Relaxed structures from a DFT study of Si substituting for Al at the coincidence interface of RuAl(110) with Si-terminated 3C-SiC(111)

They can include metastable forms and reference structures, such as a clean host or a free molecule. Learned potentials proposed many of the starting structures, and made any amorphous part.

A slab (Al77C80Ru78Si81, net moment 23.6 μB), relaxed in r2SCAN with the first 66 atoms held:
316
Lattice="-8.9482 8.4365 0 -5.9655 -12.6547 0 0 0 33.66" pbc="T T F"
Si -3.815 -3.89 14.043
Si -0.074 -0.059 14.044
Si -10.504 2.497 14.022
Si -5.266 -9.76 14.102
Si -7.515 -7.658 14.121
Si -4.512 -6.818 14.068
Si -9.772 -5.571 14.098
Si -6.78 -4.674 14.054
Si -11.979 -3.455 14.092
Si -9.026 -2.583 14.074
Si -6.049 -1.75 14.074
Si -3.044 -0.958 14.117
Si -11.249 -0.465 14.066
Si -8.294 0.38 14.081
Si -5.274 1.254 14.079
Si -2.323 2.077 14.072
Si -7.533 3.328 14.097
Si -4.564 4.195 14.066
Si -9.776 5.386 14.07
Si -6.815 6.277 14.053
C -4.012 -8.504 14.644
C -8.513 -4.281 14.636
C -10.742 -2.168 14.622
C -6.299 4.602 14.642
C -7.003 -9.369 14.675
C -9.242 -7.257 14.709
C -3.278 -5.556 14.661
C -11.516 -5.171 14.701
C -5.529 -3.414 14.696
C -2.553 -2.675 14.686
C -7.768 -1.312 14.749
C -4.812 -0.457 14.726
C -10.011 0.809 14.672
C -7.011 1.589 14.706
C -4.04 2.533 14.726
C -9.258 3.713 14.658
C -8.579 6.693 14.696
C -6.235 -6.356 14.803
C -13.73 -3.068 14.751
C -1.851 0.372 14.762
Ru -6.372 -0.106 16.366
Ru -6.388 -4.475 16.504
Ru -9.369 -4.341 16.546
Ru -3.488 -0.151 16.487
Ru -0.463 -0.214 16.475
Ru -9.481 -8.559 16.567
Ru -6.478 -8.618 16.611
Ru -12.351 -4.352 16.628
Ru -3.326 -4.41 16.563
Ru -9.439 -0.077 16.608
Al -11.008 1.851 16.601
Al -7.975 -6.51 16.725
Al -10.937 -6.439 16.668
Al -4.968 -2.362 16.663
Al -13.923 -2.303 16.742
Al -2.024 -2.256 16.685
Al -10.909 -2.214 16.676
Al -7.884 -2.237 16.699
Ru -12.575 -0.149 16.739
Al -7.847 1.945 16.654
Al -4.851 2.02 16.721
Ru -6.439 4.141 16.685
Al -7.944 6.161 16.658
Al -7.885 -10.7 16.758
Al -4.991 -6.472 16.762
Ru -9.382 3.953 16.754
Si -9.297 -7.2 5.059
Si -5.317 -9.726 6.502
Si -4.571 -6.778 6.501
Si -6.809 -4.652 6.511
Si -3.832 -3.818 6.502
Si -12.038 -3.385 6.504
Si -9.055 -2.543 6.51
Si -6.068 -1.707 6.508
Si -3.089 -0.868 6.509
Si -11.289 -0.445 6.508
Si -0.108 -0.025 6.51
Si -8.308 0.397 6.506
Si -5.33 1.236 6.508
Si -2.339 2.073 6.511
Si -10.544 2.504 6.498
Si -7.57 3.342 6.5
Si -9.803 5.459 6.505
Si -6.831 6.309 6.509
Si -7.565 -7.616 6.605
Si -9.801 -5.501 6.606
Si -4.58 4.193 6.606
C -7.062 -9.311 7.117
C -4.077 -8.468 7.124
C -6.317 -6.355 7.115
C -3.332 -5.514 7.113
C -11.536 -5.091 7.116
C -8.546 -4.247 7.124
C -5.564 -3.401 7.125
C -13.772 -2.983 7.122
C -2.585 -2.56 7.124
C -10.786 -2.14 7.128
C -7.8 -1.296 7.126
C -4.819 -0.448 7.129
C -1.839 0.39 7.132
C -10.04 0.813 7.119
C -7.057 1.657 7.124
C -4.069 2.501 7.124
C -9.295 3.766 7.117
C -6.313 4.614 7.111
C -8.554 6.719 7.13
C -9.298 -7.198 7.254
Si -7.049 -9.316 9.041
Si -4.067 -8.476 9.028
Si -6.305 -6.365 9.04
Si -3.323 -5.522 9.014
Si -11.532 -5.09 9.041
Si -8.542 -4.248 9.047
Si -5.558 -3.407 9.026
Si -13.764 -2.983 9.026
Si -2.582 -2.567 9.024
Si -10.78 -2.141 9.032
Si -7.796 -1.296 9.029
Si -4.816 -0.455 9.031
Si -1.834 0.386 9.034
Si -10.035 0.807 9.021
Si -7.053 1.652 9.027
Si -4.068 2.494 9.048
Si -9.293 3.756 9.019
Si -6.313 4.604 9.036
Si -8.551 6.712 9.032
Si -9.292 -7.204 9.128
C -6.551 -11.007 9.647
C -5.057 -5.105 9.634
C -13.268 -4.679 9.643
C -2.077 -4.261 9.634
C -7.289 -2.992 9.648
C -4.313 -2.146 9.65
C -12.513 -1.733 9.647
C -9.527 -0.885 9.641
C -11.771 1.223 9.635
C -8.784 2.065 9.64
C -5.801 2.913 9.644
C -8.044 5.015 9.643
C -8.779 -8.903 9.675
C -5.802 -8.059 9.655
C -11.036 -6.784 9.663
C -8.037 -5.941 9.673
C -10.277 -3.838 9.658
C -1.336 -1.307 9.655
C -6.545 -0.037 9.654
C -3.564 0.802 9.659
Si -5.048 -5.113 11.533
Si -13.262 -4.681 11.544
Si -2.074 -4.269 11.531
Si -9.525 -0.885 11.541
Si -11.763 1.21 11.534
Si -8.777 2.056 11.541
Si -5.798 2.916 11.549
Si -8.044 5.002 11.549
Si -6.542 -11.004 11.551
Si -8.777 -8.896 11.581
Si -5.789 -8.068 11.566
Si -11.035 -6.791 11.565
Si -8.03 -5.951 11.577
Si -10.273 -3.841 11.569
Si -7.286 -2.994 11.551
Si -4.311 -2.156 11.55
Si -12.501 -1.736 11.553
Si -1.333 -1.319 11.556
Si -6.544 -0.034 11.558
Si -3.561 0.799 11.564
C -3.81 -3.85 12.143
C -11.251 -0.474 12.145
C -10.515 2.471 12.134
C -5.283 -9.77 12.175
C -7.513 -7.635 12.197
C -4.548 -6.798 12.162
C -9.774 -5.542 12.184
C -6.774 -4.693 12.161
C -12.014 -3.436 12.173
C -9.008 -2.576 12.165
C -6.039 -1.73 12.174
C -3.068 -0.898 12.198
C -0.091 -0.046 12.159
C -8.276 0.367 12.167
C -5.286 1.229 12.176
C -2.31 2.056 12.178
C -7.527 3.308 12.168
C -4.55 4.177 12.156
C -9.775 5.424 12.158
C -6.812 6.28 12.157
Ru -6.446 -10.722 18.742
Al -7.959 -8.584 18.709
Ru -12.398 -6.48 18.735
Ru -3.459 -6.506 18.74
Ru -9.44 -6.446 18.725
Al -13.894 -4.378 18.743
Al -7.914 -4.359 18.679
Al -4.935 -4.378 18.678
Ru -9.409 -2.261 18.697
Ru -6.423 -2.258 18.671
Ru -12.41 -2.237 18.726
Ru -3.475 -2.239 18.698
Al -10.873 -0.158 18.744
Al -4.963 -0.153 18.698
Al -1.945 -0.173 18.729
Al -7.913 -0.148 18.704
Ru -3.438 1.928 18.738
Ru -9.439 2 18.666
Ru -6.42 1.954 18.691
Ru -9.424 6.146 18.675
Al -5.023 -8.596 18.829
Ru -6.461 -6.478 18.764
Al -10.94 -4.347 18.762
Al -10.987 4.078 18.795
Al -7.884 4.071 18.836
Al -4.9 4.068 18.756
Al -7.924 -10.717 20.847
Al -10.912 -6.478 20.845
Al -7.944 -6.468 20.844
Ru -9.415 -4.361 20.835
Ru -6.435 -4.36 20.812
Ru -3.486 -4.37 20.844
Al -13.897 -2.261 20.848
Al -10.908 -2.257 20.831
Al -7.924 -2.254 20.82
Al -4.956 -2.251 20.827
Al -1.973 -2.266 20.822
Ru -3.459 -0.158 20.835
Ru -0.471 -0.167 20.835
Ru -9.415 -0.142 20.823
Ru -6.441 -0.147 20.814
Al -10.911 1.962 20.833
Al -7.943 1.963 20.805
Al -4.945 1.955 20.837
Al -7.936 6.164 20.821
Ru -9.407 -8.59 20.853
Ru -6.477 -8.595 20.878
Al -4.951 -6.487 20.857
Ru -12.412 -4.375 20.853
Ru -12.402 -0.147 20.857
Ru -9.431 4.066 20.858
Ru -6.418 4.06 20.87
Ru -12.427 -6.493 22.941
Ru -9.407 -6.489 22.947
Al -10.91 -4.373 22.938
Al -7.922 -4.366 22.939
Al -10.907 -0.152 22.944
Al -7.934 -0.151 22.935
Al -1.965 -0.157 22.946
Al -4.952 -0.148 22.93
Ru -9.426 1.961 22.946
Ru -6.46 1.969 22.932
Ru -3.442 1.968 22.942
Ru -9.428 6.17 22.944
Ru -6.439 -10.7 22.958
Al -7.956 -8.589 23.015
Al -4.954 -8.59 22.958
Ru -6.442 -6.482 22.957
Ru -3.456 -6.479 22.965
Al -13.906 -4.373 22.955
Al -4.963 -4.371 22.951
Ru -12.402 -2.264 22.959
Ru -9.423 -2.262 22.95
Ru -6.44 -2.255 22.95
Ru -3.464 -2.262 22.952
Al -10.921 4.067 22.952
Al -7.918 4.065 22.984
Al -4.941 4.067 22.985
Al -10.92 -6.431 24.921
Al -4.952 1.909 24.916
Al -7.905 -6.469 25.048
Ru -12.407 -4.371 25.045
Ru -9.42 -4.372 25.043
Ru -3.457 -4.372 25.038
Al -7.932 -2.261 25.046
Ru -9.425 -0.16 25.045
Ru -6.444 -0.15 25.04
Ru -3.46 -0.151 25.043
Ru -12.408 -0.148 25.04
Al -7.959 1.947 25.036
Al -7.96 6.184 25.045
Al -7.908 -10.705 25.051
Ru -6.452 -8.589 25.065
Al -4.957 -6.477 25.074
Ru -6.442 -4.362 25.052
Al -13.899 -2.259 25.063
Al -10.917 -2.259 25.069
Al -4.947 -2.265 25.066
Al -1.968 -2.264 25.054
Ru -0.479 -0.153 25.058
Al -10.908 1.957 25.071
Ru -9.412 4.067 25.054
Ru -6.397 4.065 25.242
Ru -9.475 -8.586 25.252
Ru -12.275 -6.591 27.039
Ru -9.557 -6.605 27.037
Ru -6.316 2.077 27.031
Ru -3.594 2.069 27.041
Al -4.944 -8.579 27.128
Al -13.847 -4.429 27.13
Al -7.983 -4.424 27.125
Al -4.939 -4.362 27.134
Al -10.904 -4.317 27.103
Al -10.922 -0.161 27.132
Al -4.963 -0.205 27.102
Al -7.884 -0.101 27.117
Al -2.02 -0.091 27.13
Al -10.919 4.058 27.12
Ru -6.417 -10.726 27.164
Al -7.816 -8.607 27.23
Ru -6.447 -6.466 27.171
Ru -3.456 -6.48 27.161
Ru -12.427 -2.264 27.163
Ru -6.474 -2.285 27.152
Ru -3.438 -2.257 27.16
Ru -9.39 -2.24 27.152
Ru -9.416 1.947 27.161
Al -8.051 4.088 27.22
Ru -9.452 6.208 27.157
